Relaxed crystal structures

MoO3(SeO2)(NO2) (I4cm), relaxed in r2SCAN+rVV10:
{"group": "I4cm", "cell": {"a": 5.283, "c": 21.042}, "sites": [["Mo", "4a", 0, 0, 0], ["N", "4b", 0.5, 0, 0.1693], ["Se", "4b", 0.5, 0, 0.3531], ["O", "4a", 0, 0, 0.0789], ["O", "8c", 0.1467, 0.6467, 0.1904], ["O", "8c", 0.1818, 0.6818, 0.8113], ["O", "8c", 0.2482, 0.7482, 0.9781]]}

MoO3(SeO2)(NO2) (P1), relaxed in r2SCAN+rVV10:
{"group": "P1", "cell": {"a": 6.755, "b": 6.264, "c": 8.222, "alpha": 58.88, "beta": 81.39, "gamma": 84.84}, "sites": [["Mo", "1a", 0.746, 0.178, 0.143], ["Mo", "1a", 0.2712, 0.8471, 0.8042], ["Se", "1a", 0.2616, 0.2476, 0.9438], ["Se", "1a", 0.7596, 0.7774, 0.0123], ["O", "1a", 0.8626, 0.8603, 0.1516], ["O", "1a", 0.1612, 0.1653, 0.8022], ["O", "1a", 0.7351, 0.4615, 0.1806], ["O", "1a", 0.2775, 0.5624, 0.7663], ["O", "1a", 0.068, 0.2404, 0.0955], ["O", "1a", 0.954, 0.7774, 0.8625], ["O", "1a", 0.5239, 0.0426, 0.2645], ["O", "1a", 0.4933, 0.9751, 0.6794], ["O", "1a", 0.7021, 0.3301, 0.9111], ["O", "1a", 0.3169, 0.6991, 0.0363], ["O", "1a", 0.8753, -0.0121, 0.4419], ["O", "1a", 0.1504, 1.0526, 0.5145], ["N", "1a", -0.0326, 0.1035, 0.4929], ["O", "1a", -0.1194, 0.2657, 0.5219], ["N", "1a", 0.0678, 0.5336, 0.5227], ["O", "1a", 0.1982, 0.5805, 0.416]]}

MoO3(SeO2)(NO2) (P-1), relaxed in r2SCAN+rVV10:
{"group": "P-1", "cell": {"a": 5.095, "b": 5.247, "c": 21.024, "alpha": 97.24, "beta": 86.13, "gamma": 90.14}, "sites": [["Mo", "2i", 0.1984, 0.7987, 0.1095], ["Mo", "2i", 0.7054, 0.2682, 0.0761], ["O", "2i", 0.281, 0.8085, 0.1873], ["O", "2i", 0.8391, 0.2436, -0.0019], ["O", "2i", 0.5285, 0.972, 0.0777], ["O", "2i", 0.0184, 0.0893, 0.1096], ["O", "2i", 0.9244, 0.5792, 0.1089], ["O", "2i", 0.4354, 0.4805, 0.0756], ["O", "2i", 0.6085, 0.3065, 0.1842], ["Se", "2i", 0.6826, 0.5719, 0.2289], ["O", "2i", 0.4651, 0.5349, 0.2991], ["O", "2i", -0.037, 0.4575, 0.2633], ["Se", "2i", 0.1475, 0.7008, 0.3162], ["O", "2i", 0.0699, 0.6144, 0.3849], ["O", "2i", 0.366, 0.1279, 0.3968], ["O", "2i", 0.7748, 0.1029, 0.3582], ["N", "2i", 0.5984, 0.1415, 0.3985], ["N", "2i", 0.7045, 0.2315, 0.4788], ["O", "2i", 0.5238, 0.2645, 0.5177], ["O", "2i", 0.9348, 0.2393, 0.4792]]}

MoO3(SeO2)(NO2) (P21), relaxed in r2SCAN+rVV10:
{"group": "P2_1", "cell": {"a": 9.42, "b": 9.524, "c": 7.343, "beta": 107.59}, "sites": [["Mo", "2a", 0.4221, 0.124, 0.2169], ["Mo", "2a", 0.1734, 0.8462, 0.2814], ["O", "2a", 0.2837, 0.0144, 0.3036], ["O", "2a", 0.4278, 0.2665, 0.3583], ["O", "2a", 0.586, 0.0398, 0.3156], ["O", "2a", -0.0045, 0.9034, 0.2681], ["O", "2a", 0.2408, 0.7853, 0.5056], ["O", "2a", 0.2039, 0.194, 1.0054], ["O", "2a", 0.3838, 0.979, 0.9586], ["O", "2a", 0.0814, -0.0696, 0.9458], ["O", "2a", 0.3279, 0.7687, 1.1618], ["Se", "2a", 0.0782, 0.0885, 0.8584], ["Se", "2a", 0.3386, 0.8067, 0.9388], ["O", "2a", -0.0871, 0.1568, -0.1493], ["O", "2a", 0.5146, 0.7357, -0.0204], ["O", "2a", 0.0976, 0.0905, 0.6447], ["N", "2a", 0.3242, 1.0794, 0.646], ["O", "2a", 0.3662, 0.1867, 0.6579], ["N", "2a", 0.2337, 0.399, 0.8764], ["O", "2a", 0.2586, 0.4723, 0.9961]]}

MoO3(SeO2)(NO2) (P-1), relaxed in r2SCAN+rVV10:
{"group": "P-1", "cell": {"a": 5.06, "b": 5.192, "c": 42.05, "alpha": 83.8, "beta": 89.33, "gamma": 90.18}, "sites": [["Mo", "2i", 0.2185, 0.5768, 0.1478], ["Mo", "2i", 0.7182, 0.0787, 0.1303], ["O", "2i", 0.3118, 0.5116, 0.1869], ["O", "2i", 0.832, 0.1304, 0.0914], ["O", "2i", 0.5438, 0.7747, 0.1313], ["O", "2i", 0.0428, 0.8744, 0.1471], ["O", "2i", 0.9361, 0.3637, 0.1472], ["O", "2i", 0.44, 0.2871, 0.1305], ["Mo", "2i", 0.7631, 0.1929, 0.0375], ["Mo", "2i", 0.2621, 0.689, 0.055], ["O", "2i", 0.6561, 0.2478, -0.0013], ["O", "2i", 0.1474, 0.6364, 0.0938], ["O", "2i", 0.4397, -0.0107, 0.0548], ["O", "2i", 0.9416, 0.8959, 0.0377], ["O", "2i", 0.038, 0.4076, 0.0378], ["O", "2i", 0.537, 0.4773, 0.0549], ["O", "2i", 0.6469, 0.0097, 0.1838], ["Se", "2i", 0.7145, 0.2309, 0.2073], ["O", "2i", 0.5106, 0.0901, 0.2405], ["O", "2i", 1.0094, 0.085, 0.2246], ["Se", "2i", 0.2085, 0.2402, 0.2533], ["O", "2i", 0.1549, 0.0361, 0.2845], ["O", "2i", 0.7991, 0.5578, 0.2571], ["Se", "2i", 0.7313, 0.7133, 0.2875], ["O", "2i", 0.9208, 0.5297, 0.3188], ["O", "2i", 0.4353, 0.5298, 0.3002], ["Se", "2i", 0.2388, 0.5925, 0.3359], ["O", "2i", 0.2696, 0.3212, 0.3573], ["O", "2i", 0.7612, 0.007, 0.3767], ["O", "2i", 0.7628, 0.3986, 0.3916], ["N", "2i", 0.7605, 0.1689, 0.3945], ["N", "2i", 0.7549, 0.0349, 0.4362], ["O", "2i", 0.7548, 0.1943, 0.4544], ["O", "2i", 0.7523, 0.8043, 0.4395], ["O", "2i", 0.2581, 0.3153, 0.4259], ["O", "2i", 0.2546, 0.7287, 0.4091], ["N", "2i", 0.2555, 0.5411, 0.428], ["N", "2i", 0.2513, 0.6098, 0.4694], ["O", "2i", 0.2513, 0.4163, 0.4872], ["O", "2i", 0.2491, -0.1659, 0.4724]]}

MoO3(SeO2)(NO2) (P21), relaxed in r2SCAN+rVV10:
{"group": "P2_1", "cell": {"a": 5.087, "b": 5.16, "c": 41.469, "beta": 90.75}, "sites": [["Mo", "2a", 0.7128, 0.706, 0.2925], ["Mo", "2a", 0.2088, 0.1927, 0.2742], ["O", "2a", 0.8036, 0.6761, 0.3322], ["O", "2a", 0.2992, 0.2083, 0.2345], ["O", "2a", 0.035, 0.8886, 0.2764], ["O", "2a", 0.5374, 0.006, 0.2906], ["O", "2a", 0.4299, 0.4953, 0.2906], ["O", "2a", 0.9295, 0.4019, 0.2754], ["Mo", "2a", 0.2234, 0.225, 0.1781], ["Mo", "2a", 0.7169, 0.7318, 0.1977], ["O", "2a", 0.1248, 0.2393, 0.1395], ["O", "2a", 0.6353, 0.7195, 0.2375], ["O", "2a", -0.0927, 0.0241, 0.1937], ["O", "2a", 0.4141, 0.9235, 0.1792], ["O", "2a", 0.5031, 0.4432, 0.1793], ["O", "2a", -0.0046, 0.5196, 0.1942], ["O", "2a", 0.1553, 0.172, 0.3287], ["Se", "2a", 0.2156, 0.4146, 0.3529], ["O", "2a", 0.0116, 0.2978, 0.3851], ["O", "2a", 0.5099, 0.2842, 0.3714], ["Se", "2a", 0.7215, 0.4676, 0.3991], ["O", "2a", 0.6838, 0.2922, 0.4309], ["O", "2a", 0.2899, 0.7608, 0.4051], ["Se", "2a", 0.2567, 0.9654, 0.4345], ["O", "2a", 0.4737, 0.808, 0.4639], ["O", "2a", 0.9701, 0.8139, 0.4518], ["Se", "2a", 0.7593, 0.9625, 0.4821], ["O", "2a", 0.8018, 0.7525, 0.5107], ["O", "2a", 0.803, 0.7313, 0.1265], ["O", "2a", 0.6384, 0.1122, 0.1148], ["N", "2a", 0.725, 0.9039, 0.1098], ["N", "2a", 0.743, 0.8354, 0.067], ["O", "2a", 0.6715, 1.0127, 0.051], ["O", "2a", 0.8236, 0.6253, 0.0611], ["O", "2a", 0.3284, 0.5139, 0.0864], ["O", "2a", 0.1746, 0.1279, 0.0754], ["N", "2a", 0.2525, 0.34, 0.0701], ["N", "2a", 0.2515, 0.4113, 0.0275], ["O", "2a", 0.1617, 0.2396, 0.0118], ["O", "2a", 0.3387, 0.6192, 0.0216]]}

MoO3(SeO2)(NO2) (P21), relaxed in r2SCAN+rVV10:
{"group": "P2_1", "cell": {"a": 5.019, "b": 5.247, "c": 20.053, "beta": 90.44}, "sites": [["Mo", "2a", 0.2311, 0.7166, 0.2442], ["Mo", "2a", 0.7241, 0.206, 0.2056], ["O", "2a", 0.323, 0.6925, 0.326], ["O", "2a", 0.8371, 0.2207, 0.1267], ["O", "2a", 0.5342, 0.9098, 0.2066], ["O", "2a", 0.0424, 0.0062, 0.2405], ["O", "2a", 0.9489, 0.5019, 0.2405], ["O", "2a", 0.4447, 0.4248, 0.2054], ["O", "2a", 0.6585, 0.1859, 0.3184], ["Se", "2a", 0.7353, 0.4216, 0.3677], ["O", "2a", 0.5389, 0.3124, 0.4379], ["O", "2a", 0.0352, 0.2904, 0.4033], ["Se", "2a", 0.2355, 0.4689, 0.4641], ["O", "2a", 0.1872, 0.2929, 0.529], ["O", "2a", 0.1306, 0.7318, 0.1145], ["N", "2a", -0.0309, 0.6817, 0.0695], ["O", "2a", 0.724, 0.7161, 0.0756], ["O", "2a", 0.0563, 0.5984, 0.0147], ["N", "2a", 0.3384, 0.0764, 0.0271], ["O", "2a", 0.3692, 0.2324, 0.0626]]}

MoO3(SeO2)(NO2) (P-1), relaxed in r2SCAN+rVV10:
{"group": "P-1", "cell": {"a": 3.907, "b": 6.309, "c": 12.039, "alpha": 91.45, "beta": 108.1, "gamma": 89.78}, "sites": [["Mo", "2i", -0.0383, 0.2434, 0.8238], ["O", "2i", 0.0792, 0.9496, 0.8804], ["O", "2i", 0.0127, 0.5503, 0.8174], ["O", "2i", 0.2311, 0.3126, 0.0106], ["Se", "2i", 0.2458, 0.2493, 0.1431], ["O", "2i", -0.1237, 0.1855, 0.6809], ["O", "2i", 0.5329, 0.2456, 0.8405], ["O", "2i", 0.3468, 0.2546, 0.4322], ["O", "2i", 0.695, 0.4863, 0.388], ["N", "2i", 0.5146, 0.4136, 0.4412]]}

MoO2(SeO3) (P-1), relaxed in r2SCAN+rVV10:
{"group": "P-1", "cell": {"a": 3.909, "b": 6.334, "c": 8.15, "alpha": 90.68, "beta": 85.91, "gamma": 90.05}, "sites": [["Mo", "2i", 0.5845, 0.7505, 0.2504], ["O", "2i", 0.6583, 0.0461, 0.1788], ["O", "2i", 0.6477, 0.4455, 0.2515], ["O", "2i", 0.2839, 0.3043, 0.0108], ["Se", "2i", 0.3542, 0.248, 0.2016], ["O", "2i", 0.6093, 0.7938, 0.4538], ["O", "2i", 0.1443, 0.7488, 0.2289]]}

MoO2(SeO3) (P21/c), relaxed in r2SCAN+rVV10:
{"group": "P2_1/c", "cell": {"a": 7.02, "b": 7.444, "c": 9.537, "beta": 121.81}, "sites": [["Mo", "4e", 0.0033, 0.9118, 0.7296], ["O", "4e", 0.1511, 0.9106, 0.6372], ["O", "4e", 0.9125, 0.1343, 0.7103], ["O", "4e", 0.2719, 0.9468, 0.9546], ["O", "4e", 0.279, 0.3034, 0.9406], ["Se", "4e", 0.3435, 0.1329, 0.0841], ["O", "4e", 0.1356, 0.1522, 0.1152]]}

MoO3(SeO2)(NO2) (P21/c), relaxed in r2SCAN+rVV10:
{"group": "P2_1/c", "cell": {"a": 8.99, "b": 7.373, "c": 9.66, "beta": 116.55}, "sites": [["Mo", "4e", 0.0074, 0.9003, 0.7232], ["O", "4e", 0.1148, 0.887, 0.6201], ["O", "4e", 0.9479, 0.1303, 0.7075], ["O", "4e", 0.1996, 0.9386, 0.9258], ["O", "4e", 0.206, 0.2981, 0.9262], ["Se", "4e", 0.2587, 0.1157, 0.0575], ["O", "4e", 0.1172, 0.1296, 0.1191], ["O", "4e", 0.4045, 0.8409, 0.3536], ["O", "4e", 0.461, 0.8227, 0.5983], ["N", "4e", 0.455, 0.8892, 0.4842]]}

MoO3(SeO2)(NO2) (P21/c), relaxed in r2SCAN+rVV10:
{"group": "P2_1/c", "cell": {"a": 9.293, "b": 7.281, "c": 9.312, "beta": 116.08}, "sites": [["Mo", "4e", 0.0248, 0.886, 0.7295], ["O", "4e", 0.1946, 0.8658, 0.7094], ["O", "4e", 0.9834, 0.1253, 0.6947], ["O", "4e", 0.1208, 0.9259, 0.9623], ["O", "4e", 0.1289, 0.2933, 0.9724], ["Se", "4e", 0.2429, 0.1021, 0.0762], ["O", "4e", 0.2106, 0.1025, 0.2357], ["O", "4e", 0.4549, 0.7716, 0.5177], ["O", "4e", 0.5209, 0.8974, 0.3416], ["N", "4e", 0.491, 0.8909, 0.4535]]}

MoO3(SeO2)(NO2) (P21/c), relaxed in r2SCAN+rVV10:
{"group": "P2_1/c", "cell": {"a": 8.167, "b": 9.607, "c": 7.41, "beta": 104.46}, "sites": [["Mo", "4e", 0.9261, 0.7499, 0.6717], ["O", "4e", 0.9492, 0.6892, 0.899], ["O", "4e", 0.1154, 0.8825, 0.7535], ["O", "4e", 0.1127, 0.8887, 0.1164], ["O", "4e", 0.7674, 0.8661, 0.6441], ["Se", "4e", 0.2366, 0.9249, 0.9745], ["O", "4e", 0.2282, 0.1036, 0.9617], ["O", "4e", 0.379, 0.8507, 0.484], ["O", "4e", 0.4492, 0.9996, 0.7136], ["N", "4e", 0.4433, 0.9506, 0.565]]}

MoO3(SeO2)(NO2) (P-1), relaxed in r2SCAN+rVV10:
{"group": "P-1", "cell": {"a": 3.868, "b": 6.188, "c": 11.363, "alpha": 96.14, "beta": 97.34, "gamma": 102.24}, "sites": [["Mo", "2i", 0.2416, 0.162, 0.2913], ["N", "2i", 0.3706, 0.4208, 0.9316], ["Se", "2i", 0.266, 0.6724, 0.4134], ["O", "2i", 0.1603, 0.514, 0.8865], ["O", "2i", 0.1914, 0.8204, 0.6818], ["O", "2i", 0.2106, 0.1319, 0.1426], ["O", "2i", 0.2225, 0.8525, 0.3098], ["O", "2i", 0.3565, 0.1998, 0.4967], ["O", "2i", 0.4365, 0.4886, 0.3212], ["O", "2i", 0.4495, 0.2489, 0.9065]]}
